Relaxed surfaces of CoSnZn2 (P42/mnm)

Miller indices refer to the conventional cell with roughly a = 6.2 Å, c = 6.7 Å. A slab's termination, or an adsorbate's site, needn't be the most stable one. Unless it was free, the lattice is the bulk crystal's, which may come from another functional.

A (111) slab (12 Co, 12 Sn and 24 Zn atoms), relaxed in PBEsol with the first 20 atoms held:
48
Lattice="8.894 0 0 4.447 8.0755 0 0 0 25.7663" pbc="T T F"
Zn 8.894 2.88 10.852
Sn 6.67 4.767 11.027
Sn 11.117 4.767 11.027
Zn 4.447 6.654 11.202
Zn 3.116 2.124 11.948
Zn 5.777 2.124 11.948
Co 4.447 0.023 12.097
Zn 8.894 5.67 12.693
Co 7.613 3.542 12.883
Co 10.175 3.542 12.883
Sn 6.67 7.58 12.883
Sn 11.117 7.58 12.883
Zn 8.894 1.414 13.073
Co 4.447 7.061 13.67
Zn 3.116 4.96 13.819
Zn 5.777 4.96 13.819
Zn 4.447 0.431 14.564
Sn 2.223 2.318 14.739
Sn 6.67 2.318 14.739
Zn 8.894 4.205 14.914
Zn 4.447 5.565 7.276
Zn 7.557 4.698 8.367
Zn 10.231 4.698 8.367
Co 8.894 2.639 8.531
Zn 8.894 0.101 8.939
Sn 2.283 1.849 8.921
Sn 6.611 1.849 8.921
Co 5.632 5.976 9.23
Co 12.155 5.976 9.23
Zn 4.447 3.762 9.378
Zn 7.54 7.378 9.937
Zn 10.248 7.378 9.937
Co 4.447 1.388 10.006
Zn 5.792 7.674 15.576
Zn 11.996 7.674 15.576
Co 4.447 5.592 15.808
Zn 4.447 3.164 16.421
Co 3.109 1 16.583
Co 5.785 1 16.583
Zn 8.894 6.916 16.737
Sn 6.581 5.145 16.963
Sn 11.206 5.145 16.963
Co 8.894 4.449 17.229
Zn 7.594 2.441 17.443
Zn 10.193 2.441 17.443
Sn 6.03 7.8 18.287
Sn 11.758 7.8 18.287
Zn 4.447 1.185 18.442

A (111) slab (12 Co, 12 Sn and 24 Zn atoms), relaxed in PBEsol:
48
Lattice="8.894 0 0 4.447 8.0755 0 0 0 25.7663" pbc="T T F"
Zn 4.249 5.715 7.349
Sn 6.913 7.286 7.381
Zn 7.607 4.707 8.383
Zn 10.233 4.795 8.435
Co 8.899 2.71 8.543
Sn 2.314 1.941 8.713
Sn 6.617 1.9 8.818
Zn 8.867 0.201 9.015
Co 5.637 6.062 9.224
Zn 4.429 3.826 9.367
Co 12.133 6.051 9.361
Co 4.447 1.432 9.893
Zn 10.199 7.404 9.853
Zn 7.502 7.464 10.114
Zn 8.899 2.826 10.867
Sn 6.6 4.746 11.048
Sn 11.167 4.768 11.12
Zn 4.514 6.794 11.3
Zn 2.997 2.076 11.75
Zn 5.834 2.102 11.793
Co 4.454 0.037 11.991
Zn 8.882 5.688 12.658
Sn 11.152 7.6 12.803
Co 7.614 3.542 12.883
Co 10.128 3.542 12.883
Sn 6.705 7.56 12.963
Zn 8.882 1.397 13.108
Co 4.454 7.048 13.775
Zn 2.997 5.009 14.016
Zn 5.834 4.983 13.973
Zn 4.514 0.29 14.466
Sn 2.273 2.317 14.646
Sn 6.6 2.338 14.718
Zn 8.899 4.259 14.899
Zn 11.949 7.696 15.652
Co 4.447 5.652 15.874
Zn 5.752 7.756 15.913
Co 3.239 1.034 16.406
Zn 4.429 3.258 16.399
Co 5.637 1.023 16.542
Zn 8.867 6.884 16.752
Sn 6.617 5.184 16.948
Sn 11.208 5.144 17.053
Co 8.899 4.375 17.223
Zn 1.339 2.29 17.331
Zn 7.607 2.377 17.383
Zn 4.249 1.369 18.417
Sn 11.36 7.874 18.385

A (100) slab (8 Co, 8 Sn and 16 Zn atoms), relaxed in PBEsol:
32
Lattice="6.289 0 0 0 6.7408 0 0 0 25.5951" pbc="T T F"
Co 0.832 3.37 7.535
Sn 3.302 3.37 7.689
Sn 2.694 0 7.796
Zn 5.642 1.265 7.751
Zn 5.642 5.475 7.751
Co 5.388 3.37 8.992
Zn 1.242 1.955 9.399
Zn 1.242 4.786 9.399
Zn 3.991 1.62 10.091
Zn 3.991 5.121 10.091
Co 2.22 0 10.377
Sn 6.224 0 11.195
Sn 5.897 3.37 11.386
Co 3.983 0 12.096
Zn 2.159 1.811 12.074
Zn 2.159 4.93 12.074
Zn 5.303 1.56 13.522
Co 0.838 3.37 13.499
Zn 5.303 5.181 13.522
Sn 2.753 0 14.209
Sn 3.08 3.37 14.4
Co 5.364 3.37 15.218
Zn 0.847 1.751 15.504
Zn 0.847 4.99 15.504
Zn 4.387 1.416 16.196
Zn 4.387 5.325 16.196
Co 2.243 0 16.603
Zn 2.498 2.105 17.844
Sn 5.839 3.37 17.799
Zn 2.498 4.636 17.844
Sn 0.158 0 17.906
Co 3.976 0 18.06

A (001) slab (8 Co, 8 Sn and 16 Zn atoms), relaxed in PBEsol with the first 16 atoms held:
32
Lattice="6.289 0 0 0 6.289 0 0 0 26.0898" pbc="T T F"
Zn 0.941 0.941 10.537
Zn 4.085 2.204 10.51
Zn 2.204 4.085 10.51
Zn 5.348 5.348 10.537
Sn 3.144 0 12.209
Co 5.383 0.906 12.209
Sn 0 3.144 12.209
Co 0.906 5.383 12.209
Zn 0.941 0.941 13.881
Zn 4.085 2.204 13.908
Zn 2.204 4.085 13.908
Zn 5.348 5.348 13.881
Sn 3.144 0 15.579
Co 2.238 2.238 15.579
Sn 0 3.144 15.579
Co 4.051 4.051 15.579
Zn 0.839 0.839 7.394
Zn 4.207 2.082 7.425
Zn 2.082 4.207 7.425
Zn 5.45 5.45 7.394
Sn 3.144 0 8.779
Co 2.229 2.229 8.832
Sn 0 3.144 8.779
Co 4.06 4.06 8.832
Zn 1.022 1.022 17.269
Zn 4.082 2.207 17.313
Zn 2.207 4.082 17.313
Zn 5.267 5.267 17.269
Co 5.475 0.814 18.798
Co 0.814 5.475 18.798
Sn 3.144 0 19.128
Sn 0 3.144 19.128

A (101) slab (24 Co, 24 Sn and 48 Zn atoms), relaxed in PBEsol with the first 36 atoms held:
96
Lattice="9.219 0 0 0 12.578 0 0 0 28.0752" pbc="T T F"
Zn 3.364 4.085 11.738
Zn 7.974 5.348 11.738
Zn 3.364 10.374 11.738
Zn 7.974 11.637 11.738
Sn 5.248 0 12.209
Sn 0.639 3.144 12.209
Sn 5.248 6.289 12.209
Sn 0.639 9.433 12.209
Zn 2.522 0.941 12.68
Zn 7.132 2.204 12.68
Zn 2.522 7.23 12.68
Zn 7.132 8.493 12.68
Co 8.33 4.051 13.846
Co 3.721 5.383 13.846
Co 8.33 10.339 13.846
Co 3.721 11.672 13.846
Zn 5.848 4.085 14.056
Zn 1.239 5.348 14.056
Zn 5.848 10.374 14.056
Zn 1.239 11.637 14.056
Sn 7.712 0 14.509
Sn 3.103 3.144 14.509
Sn 7.712 6.289 14.509
Sn 3.103 9.433 14.509
Zn 4.967 0.941 14.961
Zn 0.358 2.204 14.961
Zn 4.967 7.23 14.961
Zn 0.358 8.493 14.961
Co 2.485 0.906 15.171
Co 7.094 2.238 15.171
Co 2.485 7.195 15.171
Co 7.094 8.527 15.171
Zn 8.293 4.085 16.337
Zn 3.683 5.348 16.337
Zn 8.293 10.374 16.337
Zn 3.683 11.637 16.337
Zn 2.488 10.986 7.231
Zn 7.097 11.026 7.231
Sn 0.47 0.094 7.483
Sn 5.079 9.339 7.483
Sn 5.017 2.839 7.759
Sn 0.408 6.594 7.759
Zn 6.859 0.931 8.146
Zn 2.25 8.502 8.146
Zn 2.058 2.236 8.195
Zn 6.667 7.197 8.195
Co 3.45 3.928 9.289
Co 8.059 5.505 9.289
Co 3.478 10.282 9.252
Co 8.087 11.73 9.252
Zn 0.984 4.237 9.435
Zn 5.593 5.197 9.435
Zn 0.956 10.435 9.5
Zn 5.566 11.576 9.5
Sn 7.552 3.153 9.749
Sn 2.942 6.281 9.749
Sn 2.878 0.019 9.81
Sn 7.487 9.414 9.81
Zn 0.124 0.904 10.398
Zn 4.733 8.529 10.398
Zn 4.733 2.229 10.512
Zn 0.123 7.205 10.512
Co 6.83 0.926 10.597
Co 2.204 2.24 10.62
Co 6.814 7.194 10.62
Co 2.221 8.508 10.597
Sn 5.624 9.458 16.85
Sn 1.015 12.553 16.85
Sn 5.631 3.235 16.866
Sn 1.021 6.198 16.866
Zn 7.475 0.99 17.183
Zn 2.926 2.139 17.181
Zn 7.536 7.294 17.181
Zn 2.865 8.444 17.183
Co 3.988 10.292 18.414
Co 8.597 11.719 18.414
Co 3.977 4.061 18.466
Co 8.587 5.373 18.466
Zn 1.5 3.958 18.695
Zn 6.11 5.476 18.695
Zn 1.447 10.322 18.66
Zn 6.056 11.689 18.66
Zn 5.391 1.869 19.428
Sn 8.07 3.16 19.423
Sn 3.46 6.274 19.423
Zn 0.781 7.565 19.428
Co 7.574 0.821 19.505
Zn 0.798 1.003 19.542
Co 2.955 2.136 19.508
Co 7.565 7.297 19.508
Zn 5.407 8.43 19.542
Co 2.964 8.613 19.505
Sn 8.045 9.666 19.548
Sn 3.435 12.346 19.548
Zn 4.064 3.705 20.811
Zn 8.673 5.728 20.811

A (212) slab (20 Co, 20 Sn and 40 Zn atoms), relaxed in PBEsol with the first 38 atoms held:
80
Lattice="9.219 0 0 -4.2902 13.3922 0 0 0 26.9981" pbc="T T F"
Zn 1.239 2.908 11.238
Zn 3.683 9.598 11.22
Sn 7.712 3.947 11.34
Sn 0.958 10.643 11.34
Zn 4.967 4.986 11.442
Co 8.33 1.617 11.486
Zn -1.768 11.689 11.459
Zn 5.848 1.722 11.671
Co 2.485 5.026 11.651
Zn -0.926 8.412 11.654
Sn 3.103 0.994 12.419
Sn 5.567 7.69 12.419
Zn 0.358 0.266 13.167
Zn 2.842 6.968 13.185
Co -0.569 10.354 13.188
Co 7.094 0.371 13.353
Zn 3.683 3.692 13.38
Zn -3.051 10.394 13.397
Sn 0.958 4.737 13.499
Sn 3.422 11.433 13.499
Zn -1.768 5.782 13.618
Co 4.04 9.103 13.645
Zn 0.677 12.472 13.601
Zn 8.293 2.505 13.813
Zn 1.558 9.208 13.831
Co -1.805 12.511 13.81
Sn 5.567 1.783 14.579
Sn -1.187 8.48 14.579
Zn 2.842 1.062 15.344
Co -0.569 4.448 15.347
Zn 5.286 7.751 15.327
Co 2.804 7.856 15.512
Zn -0.607 11.177 15.539
Zn 6.168 4.487 15.557
Sn 3.422 5.526 15.658
Sn -3.332 12.222 15.658
Zn 0.677 6.565 15.76
Zn 3.161 13.268 15.778
Zn 2.666 10.354 7.33
Sn 0.655 5.886 8.313
Sn -1.489 9.841 8.866
Zn 7.016 5.491 8.955
Zn 1.204 8.706 9.027
Co 3.659 8.973 9.005
Zn 0.511 12.148 8.99
Sn 5.413 3.244 9.192
Co -1.95 12.212 9.193
Zn 2.488 4.129 9.341
Zn 5.067 10.979 9.271
Co -0.91 7.496 9.376
Zn 3.44 0.932 9.521
Zn 5.838 7.85 9.498
Co 2.524 10.878 9.561
Sn 0.589 0.329 10.008
Sn 3.18 6.814 10.016
Zn 2.859 12.932 10.836
Co 3.736 2.877 10.979
Zn 0.388 6.222 11.095
Co 7.107 6.297 11.239
Co 4.033 3.195 15.772
Zn 3.983 9.994 15.845
Co -1.877 6.66 15.953
Zn 1.586 3.321 16.187
Sn 8.186 2.599 16.925
Sn 1.363 9.085 17.081
Co 3.337 1.924 17.481
Zn -1.037 5.28 17.549
Zn -1.456 8.549 17.455
Co 4.369 11.702 17.49
Zn 1.105 1.11 17.835
Zn 5.704 1.471 17.755
Co -0.309 10.667 17.814
Zn 1.91 11.9 17.824
Sn 5.545 6.618 17.855
Co 7.906 0.411 17.955
Zn 4.635 3.964 17.961
Zn -2.684 10.731 18.051
Sn -0.737 13 18.204
Sn 4.031 9.273 18.465
Zn 5.09 12.695 19.46

A (112) slab (16 Co, 16 Sn and 32 Zn atoms), relaxed in PBEsol with the first 27 atoms held:
64
Lattice="8.894 0 0 0 11.1598 0 0 0 24.4957" pbc="T T F"
Zn 4.447 2.614 10.376
Zn 0 8.177 10.355
Co 0 10.666 10.6
Zn 1.331 1.537 11.158
Zn 7.563 1.537 11.158
Sn 2.223 4.335 11.169
Sn 6.67 4.335 11.169
Zn 3.116 7.133 11.18
Zn 5.777 7.133 11.18
Sn 2.223 9.915 11.169
Sn 6.67 9.915 11.169
Co 4.447 9.164 11.738
Zn 4.447 0.493 11.984
Zn 0 6.057 11.962
Co 3.166 2.563 12.512
Co 5.728 2.563 12.512
Zn 4.447 4.633 13.041
Zn 0 10.23 13.062
Co 4.447 7.122 13.286
Zn 3.116 9.153 13.844
Zn 5.777 9.153 13.844
Sn 2.223 0.791 13.855
Sn 6.67 0.791 13.855
Zn 1.331 3.589 13.866
Zn 7.563 3.589 13.866
Sn 2.223 6.371 13.855
Sn 6.67 6.371 13.855
Co 3.336 9.852 7.437
Co 5.557 9.852 7.437
Zn 4.447 0.783 7.889
Zn 0 6.299 7.908
Co 4.447 3.182 8.123
Sn 2.137 2.377 8.212
Sn 6.757 2.377 8.212
Sn 2.257 7.87 8.246
Sn 6.637 7.87 8.246
Zn 3.163 5.147 8.533
Zn 5.73 5.147 8.533
Zn 1.37 10.772 8.513
Zn 7.524 10.772 8.513
Co 0 1.587 9.095
Zn 0 4.049 9.346
Zn 4.447 9.596 9.448
Co 1.339 6.164 9.825
Co 7.555 6.164 9.825
Co 0 5.581 14.385
Zn 4.447 2.484 14.612
Zn 0 8.057 14.662
Co 1.31 10.106 15.164
Co 7.584 10.106 15.164
Zn 0 0.995 15.769
Zn 4.447 6.502 15.764
Co 0 3.505 15.966
Zn 1.438 5.436 16.38
Zn 7.456 5.436 16.38
Zn 3.161 11.068 16.458
Zn 5.733 11.068 16.458
Sn 2.44 8.267 16.56
Sn 6.454 8.267 16.56
Zn 4.447 4.265 16.665
Co 4.447 1.871 16.883
Sn 2.127 2.671 16.865
Sn 6.767 2.671 16.865
Zn 0 9.564 17.034

A (112) slab (32 Co, 32 Sn and 64 Zn atoms), relaxed in PBEsol:
128
Lattice="11.1598 0 0 0 17.7879 0 0 0 25.0243" pbc="T T F"
Co 9.994 12.227 7.51
Co 9.994 14.455 7.51
Zn 6.542 0.143 7.921
Zn 6.542 8.751 7.921
Sn 2.509 2.138 8.074
Co 3.315 4.447 8.12
Sn 2.509 6.756 8.074
Sn 2.369 11.012 8.119
Zn 0.867 13.341 8.097
Sn 2.369 15.67 8.119
Sn 7.95 11.157 8.157
Sn 7.95 15.525 8.157
Zn 5.271 12.071 8.323
Zn 5.271 14.611 8.323
Zn 0.933 4.447 8.4
Co 3.263 13.341 8.387
Sn 8.068 2.495 8.564
Zn 5.253 3.164 8.587
Zn 5.253 5.73 8.587
Sn 8.068 6.399 8.564
Zn 10.792 10.174 8.571
Zn 10.792 16.508 8.571
Zn 10.952 1.656 8.835
Zn 10.952 7.237 8.835
Co 1.648 0.055 9.071
Co 1.648 8.839 9.071
Zn 4.128 8.94 9.25
Zn 4.128 17.742 9.25
Zn 9.922 4.447 9.446
Zn 9.638 13.341 9.519
Co 6.207 10.266 9.707
Co 6.207 16.416 9.707
Co 6.188 1.309 9.875
Co 6.188 7.585 9.875
Zn 8.256 8.937 10.273
Zn 8.256 17.745 10.273
Zn 2.702 4.447 10.407
Zn 2.228 13.341 10.441
Co 10.745 0.02 10.675
Co 10.745 8.874 10.675
Sn 4.277 11.362 10.863
Sn 4.277 15.319 10.863
Zn 7.236 12.027 11.036
Zn 7.236 14.655 11.036
Sn 4.218 2.103 11.099
Sn 4.218 6.791 11.099
Zn 1.634 10.246 11.081
Zn 1.634 16.436 11.081
Zn 1.531 1.412 11.16
Zn 7.115 3.131 11.158
Zn 7.115 5.762 11.158
Zn 1.531 7.482 11.16
Sn 9.976 11.09 11.248
Sn 9.976 15.592 11.248
Sn 9.878 2.18 11.387
Sn 9.878 6.714 11.387
Co 9.147 4.447 11.83
Co 9.199 13.341 11.822
Zn 0.493 4.447 11.915
Zn 6.022 8.978 11.852
Zn 6.022 17.704 11.852
Zn 0.441 13.341 12.227
Co 2.552 3.181 12.521
Co 2.552 5.713 12.521
Co 2.575 12.075 12.504
Co 2.575 14.607 12.504
Zn 4.685 4.447 12.797
Zn 4.634 13.341 13.109
Zn 10.264 0.084 13.173
Co 7.087 4.447 13.202
Zn 10.264 8.81 13.173
Co 7.14 13.341 13.195
Sn 6.408 11.074 13.638
Sn 6.408 15.608 13.638
Sn 6.31 2.196 13.776
Sn 6.31 6.698 13.776
Zn 3.492 1.352 13.943
Zn 3.492 7.542 13.943
Zn 3.595 10.306 13.865
Sn 0.909 10.997 13.925
Zn 9.172 12.025 13.866
Zn 9.172 14.656 13.866
Sn 0.909 15.685 13.925
Zn 3.595 16.376 13.865
Zn 9.05 3.133 13.989
Zn 9.05 5.761 13.989
Sn 0.85 2.468 14.161
Sn 0.85 6.426 14.161
Co 5.542 8.914 14.349
Co 5.542 17.768 14.349
Zn 2.899 4.447 14.583
Zn 2.425 13.341 14.618
Zn 8.031 0.043 14.751
Zn 8.031 8.851 14.751
Co 10.099 10.203 15.149
Co 10.099 16.479 15.149
Co 10.079 1.372 15.317
Co 10.079 7.522 15.317
Zn 6.648 4.447 15.506
Zn 6.364 13.341 15.578
Zn 0.999 0.046 15.775
Zn 0.999 8.848 15.775
Co 3.478 8.949 15.954
Co 3.478 17.733 15.954
Zn 5.334 10.55 16.189
Zn 5.334 16.131 16.189
Zn 11.033 12.058 16.438
Zn 11.033 14.624 16.438
Zn 5.494 1.28 16.453
Zn 5.494 7.614 16.453
Sn 8.218 11.389 16.46
Sn 8.218 15.293 16.46
Co 1.864 4.447 16.637
Zn 4.194 13.341 16.625
Zn 11.016 3.177 16.702
Zn 11.016 5.717 16.702
Sn 2.757 2.118 16.906
Sn 8.336 2.263 16.868
Zn 4.26 4.447 16.927
Sn 8.336 6.631 16.868
Sn 2.757 6.776 16.906
Co 1.811 13.341 16.904
Sn 2.618 11.032 16.95
Sn 2.618 15.65 16.95
Zn 9.745 9.037 17.103
Zn 9.745 17.645 17.103
Co 6.292 3.333 17.514
Co 6.292 5.561 17.514

A (001) slab (32 Co, 32 Sn and 64 Zn atoms), relaxed in PBEsol with the first 48 atoms held:
128
Lattice="8.894 0 0 0 17.7879 0 0 0 27.7885" pbc="T T F"
Co 0 1.281 12.209
Sn 2.223 2.223 12.209
Sn 6.67 2.223 12.209
Co 4.447 3.166 12.209
Co 4.447 5.728 12.209
Sn 2.223 6.67 12.209
Sn 6.67 6.67 12.209
Co 0 7.613 12.209
Co 0 10.175 12.209
Sn 2.223 11.117 12.209
Sn 6.67 11.117 12.209
Co 4.447 12.06 12.209
Co 4.447 14.622 12.209
Sn 2.223 15.564 12.209
Sn 6.67 15.564 12.209
Co 0 16.507 12.209
Zn 1.331 0 13.881
Zn 7.563 0 13.881
Zn 4.447 1.331 13.908
Zn 0 3.116 13.908
Zn 3.116 4.447 13.881
Zn 5.777 4.447 13.881
Zn 0 5.777 13.908
Zn 4.447 7.563 13.908
Zn 1.331 8.894 13.881
Zn 7.563 8.894 13.881
Zn 4.447 10.224 13.908
Zn 0 12.01 13.908
Zn 3.116 13.341 13.881
Zn 5.777 13.341 13.881
Zn 0 14.671 13.908
Zn 4.447 16.457 13.908
Co 3.166 0 15.579
Co 5.728 0 15.579
Sn 2.223 2.223 15.579
Sn 6.67 2.223 15.579
Co 1.281 4.447 15.579
Co 7.613 4.447 15.579
Sn 2.223 6.67 15.579
Sn 6.67 6.67 15.579
Co 3.166 8.894 15.579
Co 5.728 8.894 15.579
Sn 2.223 11.117 15.579
Sn 6.67 11.117 15.579
Co 1.281 13.341 15.579
Co 7.613 13.341 15.579
Sn 2.223 15.564 15.579
Sn 6.67 15.564 15.579
Zn 0 5.585 7.302
Zn 4.447 16.65 7.302
Zn 1.185 0.167 7.415
Zn 7.709 0.167 7.415
Zn 3.262 4.28 7.415
Zn 5.632 4.28 7.415
Zn 4.447 1.57 7.614
Zn 0 2.877 7.614
Sn 2.363 6.797 8.545
Sn 6.531 6.797 8.545
Sn 2.084 15.438 8.545
Sn 6.81 15.438 8.545
Sn 2.223 11.117 8.61
Sn 6.67 11.117 8.61
Co 1.37 4.537 8.845
Co 7.524 4.537 8.845
Co 3.077 17.698 8.845
Co 5.817 17.698 8.845
Sn 2.223 2.223 8.982
Sn 6.67 2.223 8.982
Co 3.327 8.963 8.99
Co 5.567 8.963 8.99
Co 1.12 13.272 8.99
Co 7.774 13.272 8.99
Zn 0 5.95 10.38
Zn 4.447 16.285 10.38
Zn 3.135 4.513 10.536
Zn 5.759 4.513 10.536
Zn 1.34 8.893 10.487
Zn 7.553 8.893 10.487
Zn 4.447 10.426 10.506
Zn 0 11.809 10.506
Zn 3.107 13.341 10.487
Zn 5.787 13.341 10.487
Zn 1.312 17.722 10.536
Zn 7.582 17.722 10.536
Zn 4.447 1.184 10.566
Zn 0 3.263 10.566
Zn 4.447 7.573 10.61
Zn 0 14.662 10.61
Zn 1.364 0.037 17.169
Zn 7.53 0.037 17.169
Zn 3.083 4.41 17.169
Zn 5.811 4.41 17.169
Zn 0 5.757 17.247
Zn 4.447 10.248 17.243
Zn 0 11.986 17.243
Zn 4.447 16.478 17.247
Zn 4.447 1.322 17.306
Zn 0 3.125 17.306
Zn 4.447 7.509 17.283
Zn 1.368 8.761 17.318
Zn 7.526 8.761 17.318
Zn 3.079 13.474 17.318
Zn 5.815 13.474 17.318
Zn 0 14.726 17.283
Co 0 1.204 18.8
Co 4.447 3.243 18.8
Co 4.447 5.501 18.823
Co 0 16.734 18.823
Co 0 7.456 18.948
Co 0 10.051 18.948
Co 4.447 12.184 18.948
Co 4.447 14.779 18.948
Sn 2.223 11.117 19.036
Sn 6.67 11.117 19.036
Sn 2.223 2.223 19.163
Sn 6.67 2.223 19.163
Sn 2.102 6.135 19.283
Sn 6.792 6.135 19.283
Sn 2.345 16.1 19.283
Sn 6.549 16.1 19.283
Zn 4.447 7.607 19.979
Zn 0 14.628 19.979
Zn 1.76 8.697 20.081
Zn 7.133 8.697 20.081
Zn 2.687 13.538 20.081
Zn 6.207 13.538 20.081
Zn 4.447 9.987 20.157
Zn 0 12.247 20.157
